Relaxed structures: F-43m NbFeSb(110) on Pca21 ZrO2(110)

3 cells of NbFeSb(110) on 2 of ZrO2(110), with [1-1-2] along [1-10]; the film is strained by +1.0% and −0.7% in the plane and +0.0% along its normal. The learned potential PET-MAD placed the film on the substrate, for up to three pairs of terminations. DFT then relaxed up to 6 Å on each side of the interface, with the rest of the substrate held and the rest of the film rigid, and the same atoms of each slab alone.

The interface (33 Fe, 33 Nb, 80 O, 33 Sb and 40 Zr atoms), relaxed in r2SCAN+rVV10:
219
Lattice="0 7.3101 0 -10.1708 0 0 0 0 53.76" pbc="T T F"
O -6.729 0.464 6.817
O -1.644 0.464 6.817
O -8.956 3.359 6.784
O -3.87 3.359 6.784
O -6.319 3.262 6.992
O -1.233 3.262 6.992
Zr -10.133 4.946 7.233
Zr -5.048 4.946 7.233
Zr -5.152 1.582 7.265
Zr -0.067 1.582 7.265
O -9.315 6.869 7.326
O -4.23 6.869 7.326
O -6.858 5.369 8.146
O -1.773 5.369 8.146
Zr -7.617 3.383 8.569
Zr -2.532 3.383 8.569
Zr -7.601 7.21 8.582
Zr -2.515 7.21 8.582
O -8.891 1.692 8.894
O -3.805 1.692 8.894
O -6.326 1.618 9.014
O -1.24 1.618 9.014
O -9.399 4.556 9.006
O -4.314 4.556 9.006
O -6.909 3.972 10.435
O -1.823 3.972 10.435
O -8.907 6.861 10.387
O -3.821 6.861 10.387
O -6.36 6.755 10.55
O -1.275 6.755 10.55
Zr -10.14 1.262 10.701
Zr -5.055 1.262 10.701
Zr -5.103 5.088 10.845
Zr -0.018 5.088 10.845
O -9.458 3.098 11.301
O -4.373 3.098 11.301
O -6.919 1.59 11.752
O -1.833 1.59 11.752
Zr -7.62 6.93 12.265
Zr -2.534 6.93 12.265
Zr -7.62 3.395 12.39
Zr -2.534 3.395 12.39
O -8.899 5.247 12.516
O -3.814 5.247 12.516
O -9.462 0.697 12.611
O -4.376 0.697 12.611
O -6.357 5.114 12.644
O -1.271 5.114 12.644
O -6.919 0.184 14.094
O -1.833 0.184 14.094
O -8.899 3.077 14.061
O -3.814 3.077 14.061
O -6.357 2.944 14.189
O -1.271 2.944 14.189
Zr -10.163 4.796 14.315
Zr -5.077 4.796 14.315
Zr -10.163 1.261 14.44
Zr -5.077 1.261 14.44
O -9.462 6.601 14.952
O -4.376 6.601 14.952
O -6.919 5.098 15.404
O -1.833 5.098 15.404
Zr -7.62 3.129 15.917
Zr -2.534 3.129 15.917
Zr -7.62 6.904 16.042
Zr -2.534 6.904 16.042
O -8.899 1.446 16.168
O -3.814 1.446 16.168
O -6.357 1.312 16.296
O -1.271 1.312 16.296
O -9.462 4.205 16.263
O -4.376 4.205 16.263
O -6.919 3.693 17.746
O -1.833 3.693 17.746
O -8.899 6.585 17.713
O -3.814 6.585 17.713
O -6.357 6.452 17.841
O -1.271 6.452 17.841
Zr -10.163 0.994 17.968
Zr -5.077 0.994 17.968
Zr -10.163 4.769 18.092
Zr -5.077 4.769 18.092
O -9.462 2.799 18.605
O -4.376 2.799 18.605
O -6.914 1.301 19.04
O -1.825 1.293 19.042
Zr -7.599 6.637 19.556
Zr -2.566 6.651 19.554
Zr -7.63 3.094 19.719
Zr -2.569 3.085 19.673
O -8.917 4.98 19.792
O -3.824 4.957 19.81
O -4.334 0.431 19.936
O -6.357 4.769 19.922
O -1.302 4.83 19.919
O -9.365 0.484 19.958
O -6.331 2.549 21.435
O -1.266 2.668 21.416
O -3.8 2.81 21.408
O -6.78 7.049 21.36
O -1.719 7.16 21.367
O -8.916 2.989 21.548
Zr -0.097 4.572 21.525
Zr -5.144 4.518 21.66
Zr -5.039 0.913 21.842
Zr -10.127 1.042 21.769
O -9.477 6.233 22.305
O -4.273 6.249 22.301
O -6.982 4.686 22.608
O -1.744 4.778 22.84
Zr -7.474 2.689 23.244
Zr -2.577 2.868 23.174
O -8.786 1.14 23.268
Zr -7.653 6.585 23.266
Zr -2.439 6.732 23.281
O -3.752 1.142 23.5
O -6.344 0.928 23.552
O -1.224 1.189 23.589
O -4.424 3.838 23.612
O -6.981 5.627 24.93
Fe -3.655 1.407 25.608
Sb -9.828 3.705 25.561
Nb -4.633 3.752 25.574
Nb -1.177 1.204 25.678
Fe -7.035 3.733 25.832
Sb -6.215 1.405 25.999
Sb -2.97 6.121 25.95
Fe -0.37 6.269 25.992
Nb -8.22 5.903 26.39
Sb -2.88 2.596 27.813
Fe -7.114 0.155 27.946
Fe -0.323 2.647 27.921
Nb -8.021 2.66 27.904
Nb -1.146 5.018 27.926
Nb -4.547 0.131 27.958
Sb -9.742 0.274 28.001
Sb -6.161 4.965 28
Fe -3.712 5.01 28.023
Sb -6.285 1.389 30.024
Fe -3.713 1.37 29.99
Nb -1.209 1.415 30.025
Sb -9.675 3.821 30.045
Fe -7.133 3.809 30.026
Nb -4.535 3.785 30.041
Nb -7.973 6.244 30.021
Sb -2.856 6.25 30.046
Fe -0.312 6.26 30.047
Sb -9.664 0.162 32.119
Fe -7.112 0.156 32.118
Nb -4.572 0.159 32.118
Nb -7.963 2.596 32.118
Sb -2.883 2.599 32.119
Fe -0.331 2.593 32.118
Sb -6.274 5.035 32.119
Fe -3.721 5.03 32.118
Nb -1.182 5.032 32.118
Sb -6.274 1.38 34.209
Fe -3.721 1.375 34.208
Nb -1.182 1.377 34.208
Sb -9.664 3.817 34.209
Fe -7.112 3.811 34.208
Nb -4.572 3.814 34.208
Fe -0.331 6.248 34.208
Nb -7.963 6.251 34.208
Sb -2.883 6.254 34.209
Sb -9.664 0.162 36.298
Fe -7.112 0.156 36.298
Nb -4.572 0.159 36.298
Nb -7.963 2.596 36.298
Sb -2.883 2.599 36.298
Fe -0.331 2.593 36.298
Sb -6.274 5.035 36.298
Fe -3.721 5.03 36.298
Nb -1.182 5.032 36.298
Sb -6.274 1.38 38.388
Fe -3.721 1.375 38.388
Nb -1.182 1.377 38.388
Sb -9.664 3.817 38.388
Fe -7.112 3.811 38.388
Nb -4.572 3.814 38.388
Fe -0.331 6.248 38.388
Nb -7.963 6.251 38.388
Sb -2.883 6.254 38.388
Sb -9.664 0.162 40.478
Fe -7.112 0.156 40.477
Nb -4.572 0.159 40.477
Nb -7.963 2.596 40.477
Sb -2.883 2.599 40.478
Fe -0.331 2.593 40.477
Sb -6.274 5.035 40.478
Fe -3.721 5.03 40.477
Nb -1.182 5.032 40.477
Fe -3.726 1.363 42.53
Nb -1.191 1.365 42.537
Fe -7.116 3.8 42.53
Nb -4.582 3.802 42.537
Nb -7.972 6.238 42.537
Fe -0.336 6.236 42.53
Sb -6.28 1.367 42.598
Sb -9.671 3.804 42.598
Sb -2.89 6.241 42.598
Sb -9.664 0.158 44.596
Sb -2.884 2.595 44.596
Sb -6.274 5.032 44.596
Fe -7.143 0.106 44.668
Nb -4.573 0.15 44.732
Fe -0.362 2.542 44.668
Nb -7.963 2.587 44.732
Fe -3.753 4.979 44.668
Nb -1.183 5.023 44.732
Nb -1.213 1.328 46.631
Fe -3.715 1.366 46.568
Fe -7.106 3.803 46.568
Nb -4.604 3.764 46.631
Nb -7.994 6.201 46.631
Fe -0.325 6.24 46.568
Sb -6.318 1.309 46.925
Sb -9.709 3.745 46.925
Sb -2.928 6.182 46.925

The strained slab of F-43m NbFeSb(110) alone (33 Fe, 33 Nb and 33 Sb atoms), relaxed in r2SCAN+rVV10:
99
Lattice="0 7.3101 0 -10.1708 0 0 0 0 34.56" pbc="T T F"
Sb -6.455 1.324 6.664
Sb -9.846 3.761 6.664
Sb -3.065 6.198 6.664
Fe -3.842 1.398 7.004
Nb -1.325 1.372 6.97
Fe -7.232 3.834 7.004
Nb -4.716 3.809 6.97
Nb -8.106 6.246 6.97
Fe -0.452 6.271 7.004
Fe -7.266 0.132 8.881
Nb -4.674 0.207 8.851
Nb -8.065 2.644 8.851
Fe -0.486 2.568 8.881
Fe -3.876 5.005 8.881
Nb -1.284 5.081 8.851
Sb -9.774 0.199 8.989
Sb -2.994 2.636 8.989
Sb -6.384 5.073 8.989
Sb -6.412 1.378 10.987
Fe -3.852 1.384 11.03
Nb -1.321 1.374 11.037
Sb -9.803 3.814 10.987
Fe -7.242 3.821 11.03
Nb -4.712 3.811 11.037
Nb -8.102 6.247 11.037
Sb -3.022 6.251 10.988
Fe -0.462 6.257 11.03
Sb -9.796 0.168 13.101
Fe -7.244 0.163 13.101
Nb -4.705 0.166 13.1
Nb -8.095 2.602 13.1
Sb -3.015 2.605 13.101
Fe -0.463 2.6 13.101
Sb -6.406 5.042 13.101
Fe -3.854 5.036 13.101
Nb -1.314 5.039 13.1
Sb -6.406 1.387 15.191
Fe -3.854 1.381 15.191
Nb -1.314 1.384 15.19
Sb -9.796 3.824 15.191
Fe -7.244 3.818 15.191
Nb -4.705 3.821 15.19
Nb -8.095 6.257 15.19
Sb -3.015 6.26 15.191
Fe -0.463 6.255 15.191
Sb -9.796 0.168 17.281
Fe -7.244 0.163 17.28
Nb -4.705 0.166 17.28
Nb -8.095 2.602 17.28
Sb -3.015 2.605 17.281
Fe -0.463 2.6 17.28
Sb -6.406 5.042 17.281
Fe -3.854 5.036 17.28
Nb -1.314 5.039 17.28
Sb -6.406 1.387 19.371
Fe -3.854 1.381 19.37
Nb -1.314 1.384 19.37
Sb -9.796 3.824 19.371
Fe -7.244 3.818 19.37
Nb -4.705 3.821 19.37
Nb -8.095 6.257 19.37
Sb -3.015 6.26 19.371
Fe -0.463 6.255 19.37
Sb -9.796 0.168 21.46
Fe -7.244 0.163 21.46
Nb -4.705 0.166 21.46
Nb -8.095 2.602 21.46
Sb -3.015 2.605 21.46
Fe -0.463 2.6 21.46
Sb -6.406 5.042 21.46
Fe -3.854 5.036 21.46
Nb -1.314 5.039 21.46
Fe -3.858 1.37 23.512
Nb -1.323 1.372 23.52
Fe -7.248 3.806 23.512
Nb -4.714 3.808 23.52
Nb -8.104 6.245 23.52
Fe -0.468 6.243 23.512
Sb -6.412 1.374 23.581
Sb -9.803 3.811 23.581
Sb -3.022 6.247 23.581
Sb -9.796 0.165 25.579
Sb -3.016 2.602 25.579
Sb -6.406 5.038 25.579
Fe -7.275 0.112 25.65
Nb -4.705 0.157 25.715
Fe -0.494 2.549 25.65
Nb -8.095 2.593 25.715
Fe -3.885 4.986 25.65
Nb -1.315 5.03 25.715
Nb -1.345 1.334 27.614
Fe -3.847 1.373 27.55
Fe -7.238 3.81 27.55
Nb -4.736 3.771 27.614
Nb -8.126 6.208 27.614
Fe -0.457 6.247 27.55
Sb -6.45 1.315 27.908
Sb -9.841 3.752 27.908
Sb -3.06 6.189 27.908

The interface (33 Fe, 33 Nb, 80 O, 33 Sb and 40 Zr atoms), relaxed in r2SCAN+rVV10:
219
Lattice="0 7.3101 0 -10.1708 0 0 0 0 56" pbc="T T F"
O -7.349 5.507 7.551
O -2.263 5.507 7.551
Zr -7.817 3.627 8.318
Zr -2.732 3.627 8.318
O -6.318 1.583 8.421
O -1.233 1.583 8.421
O -8.8 1.667 8.439
O -3.714 1.667 8.439
Zr -7.548 7.285 8.482
Zr -2.463 7.285 8.482
O -9.598 4.38 8.582
O -4.513 4.38 8.582
O -8.927 6.842 9.939
O -3.842 6.842 9.939
O -7.006 4.057 10.021
O -1.921 4.057 10.021
Zr -10.154 1.344 10.056
Zr -5.069 1.344 10.056
O -6.351 6.774 10.114
O -1.265 6.774 10.114
Zr -10.163 5.056 10.377
Zr -5.078 5.056 10.377
O -9.506 3.089 10.9
O -4.421 3.089 10.9
O -6.958 1.618 11.265
O -1.873 1.618 11.265
Zr -7.651 6.98 11.854
Zr -2.566 6.98 11.854
Zr -7.636 3.383 11.983
Zr -2.551 3.383 11.983
O -8.896 5.254 12.09
O -3.811 5.254 12.09
O -9.47 0.701 12.16
O -4.384 0.701 12.16
O -6.359 5.104 12.206
O -1.274 5.104 12.206
O -8.899 3.077 13.622
O -3.814 3.077 13.622
O -6.919 0.184 13.655
O -1.833 0.184 13.655
O -6.357 2.944 13.75
O -1.271 2.944 13.75
Zr -10.163 4.796 13.876
Zr -5.077 4.796 13.876
Zr -10.163 1.261 14.001
Zr -5.077 1.261 14.001
O -9.462 6.601 14.514
O -4.376 6.601 14.514
O -6.919 5.098 14.966
O -1.833 5.098 14.966
Zr -7.62 3.129 15.478
Zr -2.534 3.129 15.478
Zr -7.62 6.904 15.603
Zr -2.534 6.904 15.603
O -8.899 1.446 15.729
O -3.814 1.446 15.729
O -9.462 4.205 15.824
O -4.376 4.205 15.824
O -6.357 1.312 15.857
O -1.271 1.312 15.857
O -6.919 3.693 17.307
O -1.833 3.693 17.307
O -8.899 6.585 17.274
O -3.814 6.585 17.274
O -6.357 6.452 17.402
O -1.271 6.452 17.402
Zr -10.163 0.994 17.529
Zr -5.077 0.994 17.529
Zr -10.163 4.769 17.654
Zr -5.077 4.769 17.654
O -9.462 2.799 18.166
O -4.376 2.799 18.166
O -6.919 1.297 18.618
O -1.833 1.297 18.618
Zr -7.62 6.637 19.13
Zr -2.534 6.637 19.13
Zr -7.62 3.102 19.255
Zr -2.534 3.102 19.255
O -8.899 4.954 19.381
O -3.814 4.954 19.381
O -9.462 0.403 19.476
O -4.376 0.403 19.476
O -6.357 4.821 19.509
O -1.271 4.821 19.509
O -8.888 2.806 20.942
O -3.82 2.821 20.936
O -6.923 7.137 20.928
O -1.838 7.067 20.938
O -6.364 2.749 21.147
O -1.272 2.668 21.069
Zr -10.13 4.481 21.177
Zr -5.04 4.526 21.177
Zr -0.043 0.936 21.262
Zr -5.148 0.967 21.279
O -9.422 6.304 21.739
O -4.394 6.4 21.767
O -1.555 4.787 22.499
O -6.553 4.893 22.698
Zr -2.456 2.83 22.841
Zr -7.58 2.818 22.887
O -1.427 0.873 22.983
O -9.008 1.217 22.989
Zr -7.809 6.519 23.028
Zr -2.673 6.515 22.955
O -6.514 0.849 23.075
O -3.966 1.342 23.093
O -3.979 4.303 23.085
O -9.091 4.111 23.225
O -1.139 2.852 24.385
O -6.242 2.96 24.445
Zr -0.167 0.736 24.643
O -1.46 6.294 24.614
O -9.133 6.396 24.563
Zr -5.308 0.9 24.725
Zr -5.209 4.753 24.679
Zr -0.272 4.685 24.833
O -4.011 6.596 24.778
O -6.555 6.458 25.005
O -3.734 3.722 25.634
O -8.928 1.668 25.796
Fe -4.147 6.769 27.017
Nb -6.649 6.759 27.097
Fe -7.45 1.798 27.202
Sb -8.245 4.416 27.252
Nb -3.085 4.453 27.264
Sb -1.449 6.926 27.299
Sb -4.981 1.846 27.448
Nb -10.008 2.111 27.443
Fe -0.64 4.432 27.449
Fe -4.077 3.194 29.342
Sb -4.915 5.636 29.276
Sb -8.271 0.724 29.351
Nb -3.186 0.728 29.366
Fe -0.687 0.806 29.428
Nb -6.626 3.202 29.374
Fe -7.436 5.618 29.387
Nb -9.975 5.653 29.409
Sb -1.552 3.221 29.457
Fe -7.448 1.99 31.438
Nb -6.595 6.847 31.44
Fe -4.059 6.851 31.412
Nb -9.981 1.989 31.472
Sb -4.899 1.978 31.455
Sb -8.294 4.42 31.474
Nb -3.233 4.44 31.461
Fe -0.678 4.436 31.495
Sb -1.506 6.853 31.482
Sb -8.289 0.768 33.549
Nb -3.21 0.771 33.548
Fe -0.671 0.774 33.548
Nb -6.6 3.208 33.548
Fe -4.061 3.211 33.548
Sb -1.509 3.205 33.549
Nb -9.99 5.645 33.548
Fe -7.451 5.647 33.548
Sb -4.899 5.642 33.549
Nb -9.99 1.99 35.638
Fe -7.451 1.992 35.638
Sb -4.899 1.987 35.639
Sb -8.289 4.423 35.639
Nb -3.21 4.426 35.638
Fe -0.671 4.429 35.638
Nb -6.6 6.863 35.638
Fe -4.061 6.866 35.638
Sb -1.509 6.86 35.639
Sb -8.289 0.768 37.728
Nb -3.21 0.771 37.728
Fe -0.671 0.774 37.728
Nb -6.6 3.208 37.728
Fe -4.061 3.211 37.728
Sb -1.509 3.205 37.728
Nb -9.99 5.645 37.728
Fe -7.451 5.647 37.728
Sb -4.899 5.642 37.728
Nb -9.99 1.99 39.817
Fe -7.451 1.992 39.818
Sb -4.899 1.987 39.818
Sb -8.289 4.423 39.818
Nb -3.21 4.426 39.817
Fe -0.671 4.429 39.818
Nb -6.6 6.863 39.817
Fe -4.061 6.866 39.818
Sb -1.509 6.86 39.818
Sb -8.289 0.768 41.908
Nb -3.21 0.771 41.907
Fe -0.671 0.774 41.908
Nb -6.6 3.208 41.907
Fe -4.061 3.211 41.908
Sb -1.509 3.205 41.908
Nb -9.99 5.645 41.907
Fe -7.451 5.647 41.908
Sb -4.899 5.642 41.908
Nb -9.981 2.002 43.967
Fe -7.446 2.004 43.96
Sb -4.892 2 44.029
Sb -8.283 4.436 44.029
Nb -3.201 4.439 43.967
Fe -0.666 4.441 43.96
Nb -6.591 6.875 43.967
Fe -4.056 6.877 43.96
Sb -1.502 6.873 44.029
Sb -8.289 0.772 46.026
Sb -1.508 3.209 46.026
Sb -4.898 5.646 46.026
Fe -0.639 0.825 46.098
Fe -4.03 3.261 46.098
Fe -7.42 5.698 46.098
Nb -3.209 0.78 46.162
Nb -6.6 3.217 46.162
Nb -9.99 5.654 46.162
Fe -7.457 2 47.998
Fe -0.677 4.437 47.998
Fe -4.067 6.874 47.998
Nb -9.959 2.039 48.061
Nb -3.179 4.476 48.061
Nb -6.569 6.913 48.061
Sb -4.854 2.058 48.356
Sb -8.244 4.495 48.356
Sb -1.464 6.932 48.356
